Relaxed point defects in As9Bi7O24 (P1)

Each is one defect in a periodic cell, named by the atoms that it adds and removes. Nearby atoms may have rearranged, and its site needn't be the most stable one. Unless it was free, the lattice is the bulk crystal's, which may come from another functional.

Ge in place of one As atom (As26Bi21GeO72, charge -1), loosely relaxed in r2SCAN+rVV10:
120
Lattice="7.3149 0.0295 6.8713 8.864 -0.0035 -6.7754 -0.0922 16.7254 0.0051" pbc="T T T"
O 9.611 8.724 -5.815
O 9.446 0.431 -5.735
Bi 7.672 7.865 -5.215
As 7.775 16.433 -5.079
Bi 8.133 12.112 -4.993
Bi 8.139 3.696 -4.938
O 9.097 5.668 -4.81
O 9.125 14.036 -4.8
As 10.538 1.388 -4.522
As 10.486 9.683 -4.545
O 6.18 4.569 -4.358
O 6.191 12.954 -4.422
O 5.645 8.3 -3.586
O 10.934 0.022 -3.495
O 11.034 8.291 -3.549
O 5.474 16.641 -3.505
O 8.282 0.099 -3.341
O 8.352 8.409 -3.152
O 7.906 12.129 -2.462
O 7.905 3.786 -2.414
O 13.295 3.784 -2.38
O 13.285 12.133 -2.435
As 3.423 15.411 -2.311
As 8.814 15.429 -2.261
As 3.522 7.012 -2.218
As 8.914 7.016 -2.183
O 4.974 2.641 -1.936
O 10.37 2.676 -1.909
O 4.987 10.957 -1.933
O 10.382 10.957 -1.895
Bi 5.952 13.022 -1.879
Bi 11.339 13.043 -1.859
Bi 5.956 4.681 -1.837
Bi 11.359 4.707 -1.815
Bi 11.655 0.487 -1.492
Bi 6.305 8.871 -1.524
Bi 11.696 8.882 -1.496
O 7.173 15.215 -1.538
O 12.531 15.212 -1.507
Bi 6.23 0.47 -1.426
O 7.279 6.805 -1.442
O 12.681 6.816 -1.404
As 3.353 2.832 -1.155
As 3.347 11.212 -1.179
As 8.759 2.854 -1.116
As 14.148 2.859 -1.076
As 8.746 11.214 -1.146
As 14.128 11.228 -1.115
O 4.153 16.437 -1.053
O 9.562 16.456 -1.018
O 4.374 7.948 -0.922
O 9.763 7.958 -0.888
O 14.976 16.407 -0.936
O 3.953 12.618 -0.262
O 3.943 4.219 -0.174
O 9.351 12.617 -0.226
O 14.736 12.633 -0.2
O 9.343 4.254 -0.147
O 14.731 4.269 -0.119
O 1.251 12.526 0.121
O 1.253 4.12 0.191
O 6.656 4.113 0.217
O 6.66 12.53 0.162
O 12.053 12.571 0.19
O 12.043 4.144 0.258
O 6.068 0.423 1.036
O 6.147 8.747 0.992
O 11.535 8.759 1.023
O 11.386 0.431 1.114
As 1.837 13.931 1.118
As 1.846 5.507 1.161
As 7.216 5.507 1.197
As 12.623 5.534 1.23
As 7.229 13.926 1.181
As 12.625 13.967 1.2
O 3.23 9.831 1.443
O 8.805 1.327 1.541
O 3.294 1.446 1.503
O 8.632 9.861 1.48
O 14.025 9.866 1.509
O 14.166 1.302 1.558
Bi 4.213 7.866 1.589
Bi 9.594 7.887 1.624
Ge 4.198 16.404 1.728
Bi 4.652 12.1 1.822
Bi 10.07 12.122 1.849
As 9.679 16.481 1.757
Bi 4.658 3.655 1.875
Bi 10.061 3.716 1.9
O 5.612 5.664 1.997
O 11.008 5.699 2.024
O 5.673 13.994 2.049
O 11.044 14.06 2.041
As 7.069 1.283 2.259
As 12.498 1.3 2.343
As 7.019 9.712 2.262
As 12.412 9.721 2.292
O 2.716 4.568 2.447
O 2.709 12.95 2.376
O 8.128 12.944 2.419
O 8.108 4.573 2.476
O 7.567 8.323 3.258
O 7.401 16.659 3.309
O 10.222 0.131 3.492
O 4.811 0.166 3.57
O 4.881 8.423 3.652
O 10.277 8.436 3.687
O 9.831 3.814 4.42
O 9.82 12.149 4.376
As 5.318 15.467 4.525
As 5.449 7.034 4.624
O 6.897 2.668 4.915
O 6.898 10.972 4.904
Bi 7.856 13.047 4.942
Bi 7.884 4.707 4.982
Bi 8.14 0.478 5.341
Bi 8.226 8.897 5.317
O 9.09 15.224 5.263
O 9.203 6.831 5.398
O 6.292 7.976 5.919

Ge in place of one As atom (As26Bi21GeO72, charge +1), loosely relaxed in r2SCAN+rVV10:
120
Lattice="7.3149 0.0295 6.8713 8.864 -0.0035 -6.7754 -0.0922 16.7254 0.0051" pbc="T T T"
O 9.679 8.858 -5.814
O 9.401 0.333 -5.69
Bi 7.758 7.901 -5.219
Bi 8.202 3.691 -4.95
Bi 8.068 12.1 -5.007
As 7.696 16.406 -5.035
O 9.117 5.678 -4.809
O 8.951 14.091 -4.818
As 10.715 1.06 -4.592
As 10.538 9.81 -4.524
O 6.239 4.527 -4.382
O 6.113 12.896 -4.414
O 5.687 8.274 -3.612
O 11.081 8.392 -3.571
O 5.489 16.636 -3.509
O 10.849 16.515 -3.421
O 8.285 0.064 -3.314
O 8.385 8.441 -3.136
O 7.945 3.769 -2.416
O 13.341 3.804 -2.395
O 7.83 12.18 -2.422
O 13.234 12.199 -2.431
As 8.833 15.369 -2.285
As 3.528 7.017 -2.227
As 8.939 7.035 -2.183
As 3.424 15.371 -2.225
O 4.948 10.961 -1.954
Bi 5.84 13.07 -1.962
O 5.005 2.626 -1.914
O 10.388 2.629 -1.917
Bi 6.003 4.67 -1.874
Bi 11.328 13.104 -1.864
Bi 11.385 4.677 -1.829
O 10.279 11.083 -1.723
O 7.186 15.145 -1.567
Bi 6.287 0.433 -1.48
O 7.298 6.798 -1.455
Bi 6.312 8.837 -1.534
Bi 11.707 8.883 -1.465
O 12.578 15.199 -1.48
Bi 11.587 0.46 -1.418
O 12.666 6.851 -1.402
As 3.335 11.128 -1.173
As 8.782 2.846 -1.112
As 3.397 2.862 -1.133
As 14.163 2.857 -1.092
As 8.623 11.24 -1.123
As 14.077 11.244 -1.136
O 4.286 16.303 -0.974
O 9.542 16.369 -0.979
O 4.373 7.954 -0.932
O 9.768 7.976 -0.883
O 3.845 12.593 -0.31
O 3.98 4.297 -0.21
O 9.376 4.254 -0.161
O 14.654 12.647 -0.191
O 14.774 4.241 -0.115
O 9.113 12.743 -0.073
O 1.155 12.597 0.143
O 6.666 4.141 0.225
O 1.293 4.164 0.184
O 12.083 4.161 0.242
O 11.916 12.587 0.225
O 6.511 12.666 0.171
As 7.765 13.737 0.82
O 6.161 0.355 1.035
O 11.553 8.748 1.012
O 6.166 8.79 0.974
As 1.865 5.562 1.15
O 11.385 0.392 1.151
O 3.29 0.624 1.19
As 7.26 5.527 1.188
As 12.705 5.538 1.214
As 1.694 13.993 1.183
As 12.519 13.946 1.253
O 8.656 9.891 1.468
O 14.038 9.879 1.485
O 3.325 10.004 1.516
O 8.845 1.318 1.584
O 14.16 1.319 1.587
Bi 9.603 7.896 1.62
Bi 4.217 7.981 1.614
O 4.802 14.597 1.665
Ge 4.558 16.306 1.726
Bi 4.685 3.766 1.835
Bi 4.551 12.418 1.767
Bi 10.124 3.755 1.885
As 9.702 16.465 1.864
O 5.641 5.67 2.013
O 11.087 5.72 2.013
Bi 10.121 11.986 2.048
As 7.019 9.768 2.239
O 10.989 13.984 2.185
As 7.155 1.31 2.297
As 12.435 9.689 2.281
As 12.496 1.315 2.356
O 2.754 4.632 2.428
O 2.501 12.915 2.405
O 8.121 12.888 2.352
O 8.156 4.602 2.46
O 7.579 8.369 3.222
O 7.447 16.691 3.349
O 4.833 0.071 3.469
O 10.263 0.128 3.586
O 4.906 8.453 3.679
O 10.3 8.454 3.675
O 9.852 3.78 4.425
O 9.745 12.048 4.371
As 5.332 15.413 4.544
As 5.449 7.045 4.631
O 6.917 2.643 4.903
O 6.853 11.014 4.915
Bi 7.908 4.693 4.978
Bi 7.814 13.053 4.977
Bi 8.225 8.896 5.285
Bi 8.146 0.488 5.402
O 9.194 6.845 5.367
O 9.099 15.233 5.353
O 6.101 16.393 5.812
O 6.315 7.976 5.92

Ge in place of one As atom (As26Bi21GeO72, atomic moments summing to 0.8 μB), loosely relaxed in r2SCAN+rVV10:
120
Lattice="7.3149 0.0295 6.8713 8.864 -0.0035 -6.7754 -0.0922 16.7254 0.0051" pbc="T T T"
O 9.625 8.795 -5.812
O 9.442 0.354 -5.724
Bi 7.682 7.915 -5.209
As 7.757 16.396 -5.054
Bi 8.177 3.694 -4.956
Bi 8.117 12.136 -4.98
O 9.101 5.674 -4.821
O 9.111 14.085 -4.776
As 10.665 1.203 -4.576
As 10.5 9.752 -4.541
O 6.214 4.546 -4.385
O 6.175 12.979 -4.404
O 5.646 8.343 -3.598
O 11.045 8.354 -3.563
O 5.476 16.633 -3.507
O 10.855 16.598 -3.471
O 8.292 0.066 -3.328
O 8.356 8.436 -3.141
O 7.865 12.13 -2.451
O 7.918 3.769 -2.422
O 13.313 3.788 -2.394
O 13.27 12.146 -2.418
As 3.419 15.37 -2.255
As 8.82 15.385 -2.256
As 3.52 7.018 -2.218
As 8.913 7.03 -2.187
O 4.979 2.629 -1.942
O 10.377 2.645 -1.911
Bi 5.973 4.679 -1.87
O 4.961 10.964 -1.922
O 10.347 10.968 -1.866
Bi 5.912 13.034 -1.904
Bi 11.367 4.696 -1.837
Bi 11.312 13.035 -1.826
Bi 11.619 0.446 -1.47
Bi 6.257 0.457 -1.477
O 7.271 6.806 -1.461
Bi 6.295 8.874 -1.529
Bi 11.689 8.89 -1.485
O 7.17 15.193 -1.548
O 12.548 15.182 -1.475
O 12.664 6.823 -1.415
As 3.363 2.84 -1.163
As 3.322 11.205 -1.182
As 8.769 2.848 -1.119
As 14.147 2.855 -1.088
As 8.71 11.226 -1.13
As 14.114 11.228 -1.106
O 4.225 16.35 -0.985
O 9.558 16.412 -0.995
O 14.947 16.403 -0.969
O 4.363 7.956 -0.921
O 9.757 7.964 -0.886
O 3.911 12.61 -0.252
O 3.953 4.243 -0.199
O 9.349 4.257 -0.161
O 9.293 12.65 -0.217
O 14.706 12.639 -0.182
O 14.746 4.253 -0.125
O 1.266 4.141 0.174
O 6.65 4.126 0.214
O 12.057 4.152 0.237
O 1.232 12.589 0.163
O 6.604 12.629 0.182
O 11.998 12.568 0.234
O 6.13 0.318 1.025
O 6.139 8.768 0.994
O 11.532 8.796 1.023
O 11.391 0.394 1.129
As 1.85 5.53 1.146
As 7.206 14.038 1.13
As 7.235 5.517 1.182
As 12.661 5.534 1.209
As 1.828 13.972 1.168
As 12.587 13.972 1.218
O 3.365 1.058 1.348
O 3.27 9.92 1.473
O 8.626 9.885 1.492
O 14.024 9.916 1.515
O 8.823 1.298 1.566
O 14.178 1.284 1.567
Bi 4.197 7.916 1.6
Bi 9.599 7.911 1.628
Ge 4.432 16.281 1.667
Bi 4.671 3.706 1.839
Bi 4.641 12.178 1.804
As 9.703 16.438 1.807
Bi 10.092 3.739 1.881
Bi 9.979 12.169 1.869
O 5.528 14.247 1.883
O 5.621 5.654 2
O 11.048 5.707 2.013
O 11.013 14.08 2.077
As 7.12 1.257 2.269
As 12.509 1.297 2.332
As 7.008 9.725 2.267
As 12.402 9.765 2.289
O 2.728 4.584 2.425
O 2.695 12.974 2.406
O 8.013 13.059 2.427
O 8.128 4.587 2.455
O 7.562 8.333 3.253
O 7.427 16.647 3.331
O 10.243 0.099 3.543
O 4.741 16.686 3.461
O 4.883 8.439 3.661
O 10.274 8.446 3.691
O 9.84 3.806 4.408
O 9.782 12.162 4.389
As 5.441 7.042 4.628
As 5.328 15.356 4.57
O 6.898 2.655 4.898
O 6.891 10.993 4.927
Bi 7.895 4.709 4.969
Bi 7.834 13.063 4.987
Bi 8.224 8.897 5.312
O 9.096 15.234 5.338
Bi 8.127 0.485 5.373
O 9.194 6.827 5.388
O 6.286 7.984 5.922
